Relaxed point defects in Ba3SiTe5 (Pna21)

Each is one defect in a periodic cell, named by the atoms that it adds and removes. Nearby atoms may have rearranged, and its site needn't be the most stable one. Unless it was free, the lattice is the bulk crystal's, which may come from another functional.

One interstitial H atom (Ba24HSi8Te40, charge +1), relaxed in r2SCAN:
73
Lattice="0 9.6939 -9.7266 0 9.6939 9.7266 15.16 0 0" pbc="T T T"
Ba 3.981 7.734 -7.476
Te 2.198 10.712 -6.644
Ba 8.134 10.417 -5.995
Te 11.648 10.267 -5.837
Ba 7.188 5.313 -4.927
Te 13.062 6.201 -4.854
Ba 14.802 9.292 -4.735
Te 5.391 8.723 -4.451
Te 9.327 7.767 -3.819
Te 1.745 6.81 -3.684
Si 11.543 6.977 -2.992
Te 0.039 12.18 -3.003
Ba 3.899 12.176 -2.984
Te 7.699 12.206 -3.049
Si 3.95 7.521 -2.77
Ba 11.468 12.154 -2.821
Te 5.314 5.586 -1.987
Te 5.331 15.329 -1.897
Te 12.795 8.762 -1.749
Te 11.212 5.086 -1.373
Ba 14.729 5.458 -1.301
Ba 7.206 9.089 -1.236
Ba 14.637 15.115 -1.191
Te 3.687 9.247 -0.969
Te 11.165 15.103 -0.833
Ba 7.938 4.204 -0.113
Ba 0.301 0.829 0.01
Ba 0.434 10.213 -0.032
Ba 7.937 13.996 0.048
Te 2.384 3.662 0.084
Te 9.844 11.048 0.125
Te 2.289 13.272 0.113
Te 9.981 1.016 0.288
H 1.179 17.361 0.723
Te 13.517 12.648 1.242
Te 5.867 1.756 1.327
Te 5.899 11.517 1.306
Te 13.402 3.306 1.366
Te 7.606 7.248 1.727
Ba 11.63 6.798 1.78
Te 0.117 7.213 1.751
Te 7.477 16.995 1.831
Te 0.001 16.995 1.878
Si 3.689 2.747 1.999
Si 11.307 11.795 2.002
Si 3.69 12.431 1.995
Si 11.253 2.246 2.058
Ba 3.897 7.572 2.09
Ba 10.922 16.924 2.219
Te 9.712 4.027 2.889
Te 2.275 10.66 3.099
Te 9.967 13.521 3.252
Te 11.597 9.871 3.599
Ba 8.122 10.2 3.611
Ba 0.57 4.317 3.746
Ba 0.528 13.823 3.701
Te 4.065 4.486 3.777
Te 3.966 14.214 3.75
Ba 14.793 9.08 4.763
Ba 7.277 5.558 4.885
Te 12.728 5.819 5.219
Te 5.254 8.658 5.259
Te 1.668 6.679 6.148
Te 9.338 8.036 6.295
Te 7.502 12.038 6.62
Ba 3.803 12.076 6.641
Te 15.116 12.112 6.627
Ba 11.179 11.639 6.677
Si 11.507 7.061 7.028
Si 3.863 7.469 6.985
Te 13.074 8.844 7.816
Ba 6.982 9.115 8.578
Te 3.465 9.186 8.787

One interstitial H atom (Ba24HSi8Te40, charge -1), loosely relaxed in r2SCAN:
73
Lattice="0 9.6939 -9.7266 0 9.6939 9.7266 15.16 0 0" pbc="T T T"
Ba 3.588 7.965 -7.399
Te 1.989 10.764 -6.357
Ba 8.127 10.363 -5.981
Te 11.583 10.183 -5.863
Ba 7.155 5.382 -5.035
Ba 14.715 9.14 -4.761
Te 12.886 6.088 -4.607
Te 5.314 8.672 -4.438
Te 1.683 6.739 -3.572
Te 9.222 7.771 -3.619
Ba 3.713 11.898 -3.349
Te 7.607 12.176 -3.035
Te 15.045 12.128 -2.932
Si 11.407 6.935 -2.776
Ba 11.449 12.058 -2.822
Si 3.919 7.435 -2.732
Te 5.33 5.49 -2.102
Te 5.223 15.219 -1.95
Te 12.713 8.708 -1.575
Te 11.069 5.048 -1.165
Ba 14.668 5.392 -1.226
Ba 7.121 9.127 -1.159
Ba 14.696 15.176 -1.115
Te 3.641 9.191 -0.95
Te 11.177 15.018 -0.908
Te 2.344 3.524 -0.017
Ba 7.812 4.1 0.017
Ba 0.376 10.156 -0.001
Te 2.287 13.095 -0.047
Ba 7.888 14.048 0.035
Te 9.781 11.075 0.138
Te 10.009 1.114 0.202
Ba 0.283 0.683 0.277
H 5.199 4.664 0.818
Te 13.481 12.612 1.292
Te 13.375 3.304 1.449
Te 5.87 11.534 1.389
Te 5.75 1.575 1.486
Si 4.337 3.614 1.476
Te 0.125 7.172 1.799
Te 7.549 7.251 1.765
Te 15.043 16.933 1.847
Te 7.595 17.061 1.808
Ba 11.634 6.761 1.872
Si 11.26 11.778 2.019
Si 3.63 12.481 1.951
Si 11.221 2.224 2.071
Ba 11.279 16.799 2.132
Ba 3.852 7.747 2.254
Te 9.683 3.964 3.001
Te 2.214 10.774 3.18
Te 9.922 13.526 3.23
Te 11.552 9.856 3.626
Ba 8.097 10.193 3.669
Ba 0.426 13.969 3.726
Te 3.885 14.319 3.65
Ba 0.588 4.192 3.767
Te 4.051 4.618 3.754
Ba 14.752 9.077 4.795
Ba 7.221 5.548 4.911
Te 12.767 5.899 5.188
Te 5.274 8.716 5.34
Te 1.67 6.69 6.11
Te 9.289 7.98 6.33
Ba 3.685 12.085 6.544
Te 7.5 12.098 6.621
Ba 11.232 11.774 6.658
Te 15.044 12.077 6.695
Si 11.503 7.059 7.021
Si 3.853 7.459 7.017
Te 13.016 8.879 7.822
Ba 7.002 9.194 8.614
Te 3.469 9.245 8.745

One interstitial H atom (Ba24HSi8Te40, atomic moments summing to 0.6 μB), loosely relaxed in r2SCAN:
73
Lattice="0 9.6939 -9.7266 0 9.6939 9.7266 15.16 0 0" pbc="T T T"
Te 5.799 11.236 -8.171
Ba 3.654 7.889 -7.442
Te 2.02 10.897 -6.64
Te 11.583 10.193 -5.858
Ba 8.152 10.322 -5.895
Ba 7.107 5.35 -4.965
Ba 14.714 9.178 -4.858
Te 12.897 6.12 -4.638
Te 5.28 8.656 -4.444
Te 1.645 6.799 -3.615
Te 9.205 7.746 -3.623
Ba 3.818 12.012 -3.208
Te 15.145 12.108 -3.018
Te 7.605 12.191 -3.011
Si 11.415 6.95 -2.801
Ba 11.48 12.095 -2.83
Si 3.874 7.452 -2.728
Te 5.165 5.436 -2.052
Te 5.254 15.26 -1.92
Te 12.731 8.757 -1.67
Ba 14.649 5.402 -1.252
Te 11.096 5.063 -1.182
Ba 7.136 9.14 -1.15
Ba 14.666 15.155 -1.124
Te 3.654 9.202 -0.938
Te 11.147 15.041 -0.897
Ba 0.383 10.156 -0.051
Ba 7.844 4.099 -0.007
Te 2.292 13.125 -0.034
Ba 0.205 0.582 0.142
Te 9.785 11.079 0.122
Ba 7.88 14.03 0.077
Te 10.017 1.078 0.204
Te 2.354 3.398 0.243
H 5.225 4.65 0.875
Te 13.477 12.611 1.253
Te 13.396 3.268 1.435
Te 5.848 11.512 1.39
Si 4.439 3.594 1.614
Te 0.125 7.188 1.766
Te 7.559 7.247 1.761
Te 15.071 16.945 1.836
Te 7.53 17.04 1.849
Ba 11.611 6.76 1.871
Si 11.256 11.784 2.005
Si 3.62 12.476 1.961
Si 11.224 2.217 2.058
Ba 3.898 7.765 2.246
Ba 11.205 16.81 2.15
Te 9.683 3.958 2.981
Te 2.198 10.76 3.158
Te 9.916 13.518 3.246
Te 11.557 9.868 3.614
Ba 8.101 10.196 3.66
Ba 0.407 13.964 3.714
Te 3.861 14.297 3.679
Ba 0.586 4.294 3.771
Te 4.08 4.659 3.837
Ba 14.752 9.087 4.76
Ba 7.264 5.56 4.929
Te 12.738 5.843 5.204
Te 5.266 8.732 5.348
Te 1.66 6.719 6.143
Te 9.288 8.016 6.325
Ba 3.673 11.989 6.484
Te 7.472 12.077 6.639
Ba 11.186 11.767 6.651
Te 15.098 12.084 6.689
Si 11.479 7.05 7.011
Si 3.855 7.475 7.029
Te 12.997 8.875 7.765
Ba 6.99 9.164 8.637
Te 3.466 9.237 8.778
